Relaxed surfaces of Ga3F9NH4 (P63mc)

Miller indices refer to the conventional cell with roughly a = 7.3 Å, c = 7.7 Å. A slab's termination, or an adsorbate's site, needn't be the most stable one. Unless it was free, the lattice is the bulk crystal's, which may come from another functional.

A (10-12) slab (72 F, 24 Ga, 32 H and 8 N atoms), relaxed in r2SCAN with the first 54 atoms held:
136
Lattice="7.3917 0 0 0 14.8784 0 0 0 26.4938" pbc="T T F"
F 2.27 4.485 11.075
F 5.122 4.485 11.075
H 3.696 14.687 11.252
H 0.846 6.828 11.501
H 6.546 6.828 11.501
F 1.43 12.216 11.564
F 5.962 12.216 11.564
F 3.696 10.797 11.743
N 0 6.577 12.036
H 2.85 13.427 11.999
H 4.541 13.427 11.999
N 3.696 14.016 12.036
F 0 14.485 12.08
F 0 3.652 12.231
H 0 5.567 12.247
F 3.696 2.36 12.334
Ga 1.857 2.999 12.265
Ga 5.534 2.999 12.265
Ga 1.857 10.429 12.27
Ga 5.534 10.429 12.27
F 3.696 6.389 12.469
F 0 10.085 12.826
H 0 7.095 12.91
H 3.696 14.534 12.91
F 2.27 8.671 13.001
F 5.122 8.671 13.001
F 1.43 1.52 13.493
F 5.962 1.52 13.493
F 2.178 4.128 13.808
F 5.213 4.128 13.808
Ga 0 0.231 13.904
Ga 3.696 7.689 13.893
F 2.178 11.239 14.002
F 5.213 11.239 14.002
F 1.426 13.855 14.336
F 5.966 13.855 14.336
H 0 9.178 14.514
H 2.85 1.319 14.762
H 4.541 1.319 14.762
F 2.266 6.708 14.826
F 5.126 6.708 14.826
F 0 5.288 15.004
N 3.696 1.068 15.297
H 0.846 7.918 15.26
H 6.546 7.918 15.26
N 0 8.508 15.297
F 3.696 8.977 15.341
H 3.696 0.059 15.509
Ga 1.838 4.921 15.532
Ga 5.553 4.921 15.532
Ga 1.838 12.369 15.526
Ga 5.553 12.369 15.526
F 3.696 13.022 15.492
F 0 11.73 15.595
F 1.319 11.953 6.657
F 6.073 11.953 6.657
H 2.831 12.612 6.907
H 4.561 12.612 6.907
H 0 4.654 6.991
H 3.696 14.054 7.107
Ga 3.696 3.85 7.302
N 3.696 13.042 7.274
F 2.219 0.445 7.482
F 5.173 0.445 7.482
Ga 0 11.156 7.553
F 1.714 7.108 7.824
F 5.677 7.108 7.824
N 0 4.817 7.995
F 1.283 9.818 8.002
F 6.109 9.818 8.002
H 0 5.837 8.133
H 3.696 12.922 8.282
H 0.839 4.375 8.389
H 6.553 4.375 8.389
F 2.217 2.947 8.579
F 5.175 2.947 8.579
F 0 1.471 8.751
F 3.696 5.245 8.918
F 3.696 8.811 8.958
Ga 1.854 1.161 9.058
Ga 5.537 1.161 9.058
Ga 1.823 8.37 9.078
Ga 5.568 8.37 9.078
F 0 11.976 9.255
F 0 7.948 9.61
F 3.696 0.83 9.736
F 1.406 14.257 9.846
F 5.985 14.257 9.846
F 2.305 7.048 10.444
F 5.087 7.048 10.444
F 1.641 9.634 10.586
F 5.751 9.634 10.586
Ga 0 13.26 10.631
Ga 3.696 5.739 10.66
F 1.526 1.811 10.864
F 5.866 1.811 10.864
F 0 0.888 15.791
F 3.696 4.459 15.873
F 1.385 3.128 16.093
F 6.006 3.128 16.093
H 3.696 1.583 16.177
H 0 9.024 16.218
F 2.378 10.978 16.638
F 5.014 10.978 16.638
F 1.519 13.525 16.998
F 5.873 13.525 16.998
Ga 0 2.275 17.118
F 1.674 5.56 17.204
F 5.718 5.56 17.204
Ga 3.696 9.59 17.174
F 2.334 8.3 17.331
F 5.057 8.3 17.331
H 3.696 4.068 17.655
F 0 9.61 17.749
F 1.551 1.286 17.982
F 5.841 1.286 17.982
F 3.696 14.77 18.071
F 0 3.348 18.521
H 0 10.344 18.597
Ga 1.85 14.435 18.568
Ga 5.542 14.435 18.568
N 3.696 4.057 18.679
F 3.696 10.063 18.889
H 2.851 3.596 19.008
H 4.541 3.596 19.008
H 3.696 5.087 18.957
Ga 1.723 7.343 18.987
Ga 5.669 7.343 18.987
F 0 14.38 19.016
F 3.696 6.582 19.135
N 0 11.092 19.664
H 0.825 11.682 19.746
H 6.566 11.682 19.746
F 2.235 13.506 19.986
F 5.157 13.506 19.986
H 0 10.469 20.465

A (11-20) slab (54 F, 18 Ga, 24 H and 6 N atoms), relaxed in r2SCAN with the first 44 atoms held:
102
Lattice="7.58 0 0 0 12.8028 0 0 0 25.0275" pbc="T T F"
F 0.216 1.308 10.67
F 3.437 1.31 10.666
F 4.006 11.495 10.67
F 7.227 11.492 10.666
F 5.606 3.01 10.757
F 1.816 9.793 10.757
Ga 3.703 3.195 11.078
Ga 7.493 3.206 11.097
Ga 3.703 9.597 11.097
Ga 7.493 9.608 11.078
F 1.816 3.392 11.418
F 5.606 9.411 11.418
F 4.006 5.093 11.506
F 7.227 5.091 11.509
F 0.216 7.71 11.506
F 3.437 7.712 11.509
H 1.207 0.488 12.09
H 4.997 12.315 12.09
N 1.539 0 12.936
H 2.555 0 12.936
N 5.329 0 12.936
H 6.345 0 12.936
H 4.997 0.976 12.936
F 4.006 2.616 12.936
F 7.227 2.621 12.936
F 1.816 6.02 12.936
Ga 3.703 6.412 12.936
Ga 7.493 6.39 12.936
F 5.606 6.783 12.936
F 0.216 10.186 12.936
F 3.437 10.182 12.936
H 1.207 11.826 12.936
H 1.207 0.488 13.781
H 4.997 12.315 13.781
F 4.006 5.093 14.365
F 7.227 5.091 14.362
F 0.216 7.71 14.365
F 3.437 7.712 14.362
F 1.816 3.392 14.453
F 5.606 9.411 14.453
Ga 3.703 3.195 14.793
Ga 7.493 3.206 14.774
Ga 3.703 9.597 14.774
Ga 7.493 9.608 14.793
Ga 0.028 9.671 5.867
Ga 7.573 2.049 6.164
F 0.172 7.793 6.568
F 2.14 3.132 6.65
F 5.245 9.527 6.656
F 2.097 10.144 6.791
F 5.39 2.715 6.903
F 3.982 4.976 7.234
H 6.476 7.234 7.333
F 3.32 7.816 7.346
Ga 3.75 3.187 7.437
H 1.05 6.629 7.385
Ga 3.658 9.605 7.44
H 2.436 5.68 7.62
H 4.826 7.187 7.769
F 7.259 11.533 7.93
F 3.466 1.338 7.985
F 0.201 1.382 8.049
F 3.976 11.452 8.012
N 1.554 6.003 8.055
N 5.792 6.995 8.093
H 1.003 5.202 8.388
H 5.847 6.016 8.358
H 1.81 6.587 8.846
H 6.052 7.62 8.864
Ga 3.717 0.001 9.233
Ga 7.497 12.756 9.18
F 3.457 3.626 9.307
F 3.971 9.189 9.333
F 5.58 0.366 9.43
F 0.162 3.808 9.416
F 7.221 9.011 9.42
F 1.855 12.462 9.43
F 5.607 3.099 14.886
F 1.798 9.825 14.929
F 0.176 1.333 15.01
F 3.437 1.4 15.115
F 4.013 11.408 15.066
F 7.29 11.507 15.053
H 1.776 6.326 15.681
H 5.573 6.443 15.728
F 5.722 0.92 16.448
F 0.088 3.771 16.491
F 3.553 3.841 16.499
H 2.629 5.117 16.537
N 1.796 5.765 16.531
H 6.414 7.68 16.549
F 3.836 8.973 16.48
F 7.348 8.989 16.48
H 0.982 5.1 16.554
N 5.585 7.035 16.558
H 4.765 7.698 16.559
Ga 7.199 12.707 16.561
Ga 3.742 0.078 16.996
F 1.238 0.266 17.142
H 1.797 6.39 17.33
H 5.585 6.44 17.379
F 6.509 11.511 17.663

A (21-31) slab (90 F, 30 Ga, 40 H and 10 N atoms), relaxed in r2SCAN with the first 65 atoms held:
170
Lattice="10.5874 0 0 -2.3139 14.6974 0 0 0 26.5018" pbc="T T F"
F 8.053 12.977 11.046
F 9.441 5.333 11.115
F 0.147 12.423 11.21
H 3.12 5.448 11.289
Ga 0.204 6.69 11.335
Ga -0.946 14.03 11.337
Ga 4.348 14.025 11.347
F 0.288 0.972 11.487
F 2.954 0.402 11.649
F 1.567 8.047 11.58
H 5.834 8.255 11.562
F 6.892 4.484 11.736
N 6.662 7.706 11.839
F 2.136 10.749 11.858
F 6.436 10.933 11.944
F 8.248 0.236 11.992
H -1.45 10.305 12.012
H 7.39 8.345 12.148
F 1.42 5.384 12.169
F 5.582 0.463 12.539
Ga 4.068 1.722 12.505
Ga 9.362 1.727 12.495
F 2.594 2.994 12.47
Ga 2.918 9.062 12.507
H 6.424 7.072 12.617
F 4.445 12.771 12.834
F -0.088 3.21 13.007
N -1.212 10.088 12.992
F -0.577 7.227 13.061
H -0.86 9.122 13.066
F 3.723 7.409 13.151
H -0.484 10.727 13.301
H 1.854 11.929 13.34
F -1.027 13.669 13.271
F 5.206 3.044 13.351
F 4.28 10.096 13.419
F 7.887 2.489 13.515
Ga 6.795 4.096 13.642
H 8.547 10.212 13.594
Ga 5.631 11.453 13.64
Ga 1.501 4.091 13.652
F 5.715 5.736 13.792
F 6.993 12.811 13.885
H 0.673 13.019 13.867
F 8.381 5.166 13.953
F 1.731 9.248 14.041
N 1.501 12.47 14.144
F 9.877 0.815 14.163
F 3.589 0.999 14.249
H 6.291 0.371 14.317
F 3.087 5 14.297
F 6.847 10.148 14.474
H 2.229 13.109 14.453
F 0.421 5.227 14.844
Ga 4.201 6.49 14.8
Ga 9.495 6.486 14.81
F 8.021 7.758 14.775
Ga 8.345 13.826 14.812
H 1.263 11.836 14.922
F 1.598 2.837 15.139
N 6.529 0.155 15.297
F 5.339 7.974 15.312
F 4.85 11.991 15.365
H 4.567 13.886 15.371
F -1.438 12.173 15.456
F 0.474 13.674 6.409
F 1.077 6.313 6.548
H 1.201 4.333 6.81
H 1.412 2.738 7.435
F 1.537 1.097 7.531
H 9.622 0.868 7.624
F 6.389 1.407 7.586
N 1.313 3.75 7.643
H 7.945 0.786 7.92
F 8.433 9.601 7.88
Ga 1.648 7.083 8.022
Ga 0.332 14.408 7.974
H 2.181 4.05 8.095
F 0.142 8.232 8.134
H 0.485 3.904 8.238
N 8.902 0.541 8.266
F 3.079 6.006 8.292
F 2.68 8.641 8.269
H 6.718 14.217 8.396
F 4.164 3.187 8.471
F 7.327 12.525 8.587
F 1.13 12.703 8.717
F 4.066 0.557 8.78
F 9.269 4.024 8.789
F 5.21 7.928 8.781
Ga 5.395 1.975 8.976
Ga -1.014 9.318 9.145
Ga 4.242 9.34 9.146
H 9.034 1.021 9.157
F 3.162 10.888 9.344
F 6.696 3.297 9.439
F 5.77 10.426 9.379
F -0.817 14.229 9.489
F 0.95 6.301 9.648
H 3.729 5.613 9.707
F 0.471 10.283 9.734
F 7.322 6.008 9.791
F 6.463 0.613 10.021
Ga 8.087 4.38 10.109
Ga 6.948 11.706 10.134
Ga 1.655 11.738 10.188
F 5.415 12.884 10.341
F 8.427 10.423 10.355
H 3.858 4.153 10.494
N 3.874 5.168 10.643
F -0.993 8.074 10.578
F 4.617 2.322 10.836
F 2.739 13.135 10.87
F 8.79 2.681 10.998
H 4.796 5.395 11.012
H 6.989 7.125 11.018
F 4.075 8.896 10.99
F 6.598 3.756 15.464
F 0.049 7.828 15.501
F 1.526 0.077 15.574
H 7.251 0.786 15.637
F 2.713 7.248 15.639
H 5.699 0.256 15.913
F 0.426 10.4 15.937
Ga 2.822 1.486 15.995
H 9.967 2.849 15.999
Ga 1.568 8.839 15.956
Ga 6.892 8.843 15.977
F 3.214 9.815 16.065
F 4.043 2.965 16.202
H 8.392 3.38 16.205
F 4.772 5.552 16.298
F 7.308 14.038 16.293
F 9.042 5.924 16.467
F 8.567 9.608 16.507
F 4.033 0.247 16.616
N 9.216 2.996 16.671
F 2.74 12.339 16.701
H 1.673 4.996 16.844
F 5.757 10.12 16.846
Ga 4.147 11.156 16.937
Ga -1.164 11.165 17.046
H 8.977 2.109 17.154
Ga 5.474 3.893 17.163
H 9.498 3.679 17.422
F 6.799 7.778 17.423
F 1.89 1.846 17.506
F 6.175 2.239 17.569
H 1.704 3.47 17.557
N 1.705 4.497 17.73
F 1.692 8.412 17.69
F 7.96 11.844 17.827
F 6.923 4.779 17.875
H 5.236 7.58 18.033
H 3.516 7.68 18.1
F 4.047 14.193 18.09
F 8.667 0.877 18.235
H 2.599 4.676 18.204
F 0.063 11.506 18.237
H 0.849 4.72 18.28
Ga 7.968 14.262 18.405
F 4.339 4.431 18.52
Ga 2.173 13.518 18.542
H 4.349 6.286 18.606
N 4.369 7.319 18.553
F 9.831 4.566 18.67
F 4.112 11.108 18.684
Ga 8.507 6.067 18.751
Ga 6.898 1.047 19.326
H 4.423 7.717 19.487

A (11-21) slab (72 F, 24 Ga, 32 H and 8 N atoms), relaxed in r2SCAN with the first 66 atoms held:
136
Lattice="10.5874 0 0 2.8466 10.1976 0 0 0 28.8608" pbc="T T F"
F 4.312 8.019 11.299
Ga 5.365 0.061 11.408
Ga 1.488 5.155 11.425
Ga 6.782 5.162 11.416
F 9.294 2.303 11.549
F 10.601 6.402 11.679
F 9.427 8.798 11.925
F 6.727 1.328 11.953
H 10.994 1.535 11.983
N 1.235 0.937 12.129
F 7.92 6.491 12.25
F 2.626 6.251 12.547
H 1.963 1.49 12.574
F 5.307 5.674 12.581
H 0.997 0.144 12.743
F 7.297 3.897 12.834
H 3.711 3.43 12.884
F 11.597 4.056 12.96
Ga 8.078 2.107 13.086
Ga 4.215 7.211 13.069
Ga 9.508 7.204 13.077
F 4.584 0.194 13.21
F 8.883 0.351 13.34
H 4.301 2.039 13.644
F 5.801 8.182 13.614
F 3.135 8.774 13.586
N 3.948 2.997 13.79
F 11.095 7.943 13.911
F 9.441 2.908 14.208
H 4.676 3.55 14.235
F 9.605 5.646 14.242
H 3.12 2.981 14.404
H 7.014 4.712 14.545
F 8.429 8.04 14.495
F 6.892 1.941 14.621
Ga 10.792 4.18 14.73
Ga 6.915 9.274 14.747
Ga 12.208 9.281 14.738
F 4.133 6.422 14.871
F 2.594 0.324 15.001
F 1.42 2.72 15.247
F 1.567 5.447 15.275
H 5.834 5.654 15.305
N 6.662 5.057 15.451
F 10.5 0.413 15.572
F 5.206 0.173 15.869
H 7.39 5.609 15.896
F 10.734 9.793 15.903
H 6.424 4.263 16.065
H 9.137 7.549 16.206
F 12.724 8.016 16.156
F 6.436 8.176 16.282
Ga 1.501 1.126 16.399
Ga 6.795 1.133 16.391
Ga 2.918 6.226 16.408
F 10.01 4.314 16.532
F 3.723 4.471 16.662
F 8.381 2.104 16.936
F 5.715 2.696 16.908
H 9.728 6.158 16.966
N 9.375 7.117 17.112
F 3.087 1.864 17.233
F 4.28 7.028 17.53
H 10.103 7.669 17.557
F 4.445 9.765 17.564
H 8.547 7.101 17.726
F 6.491 1.491 6.548
H 8.888 6.815 6.789
N 8.999 6.844 7.799
F 10.49 9.66 7.921
H 9.803 7.435 8.007
H 9.147 5.869 8.132
Ga 6.725 1.014 8.199
H 8.155 7.318 8.207
F 9.447 4.167 8.251
H 12.036 9.155 8.51
F 4.436 7.667 8.61
F 7.051 8.419 8.61
F 5.248 2.202 8.725
H 3.057 8.507 8.693
F 2.845 3.437 8.795
N 12.867 9.064 9.11
F 7.867 2.074 9.199
H 13.198 10.019 9.312
F 10.461 1.625 9.366
F 6.032 0.036 9.712
Ga 9.465 3.086 9.678
Ga 5.643 8.337 9.758
Ga 4.092 3.032 9.906
F 4.985 10.06 9.868
F 2.022 6.103 10.03
H 12.611 8.567 9.96
F 6.272 6.466 10.228
F 10.935 3.987 10.521
F 8.191 4.449 10.47
F 5.543 3.897 10.71
F 4.174 1.556 11.094
H 1.587 0.559 11.198
F 6.91 8.967 11.17
F 3.013 3.838 11.39
F 11.006 2.009 17.703
F 1.796 6.067 17.892
Ga 5.634 8.286 18.049
F 6.691 0.329 18.096
Ga 4.193 3.156 18.081
Ga 9.528 3.181 18.079
F 8.066 4.505 18.235
F 6.77 6.688 18.31
F 7.09 9.467 18.461
H 11.871 10.104 18.527
F 5.251 4.592 18.803
H 12.691 8.689 18.849
F 10.568 4.331 19.114
F 2.774 3.611 19.181
N 12.039 9.378 19.221
F 4.768 1.786 19.313
F 8.997 2.164 19.491
Ga 6.884 5.173 19.546
H 11.137 8.949 19.454
Ga 5.589 0.056 19.642
F 4.994 8.341 19.737
F 9.267 8.497 19.742
H 2.053 1.394 19.906
Ga 1.664 5.29 19.892
H 12.421 9.861 20.11
H 4.96 9.937 20.253
N 1.926 0.69 20.632
F 6.96 0.695 20.703
F 6.932 3.818 20.678
F 7.461 6.442 20.72
H 0.93 0.697 20.985
F 7.402 9.729 21.09
F 9.992 0.416 21.285
H 2.603 0.858 21.371
Ga 8.507 1.952 21.649
Ga 8.568 7.959 21.781
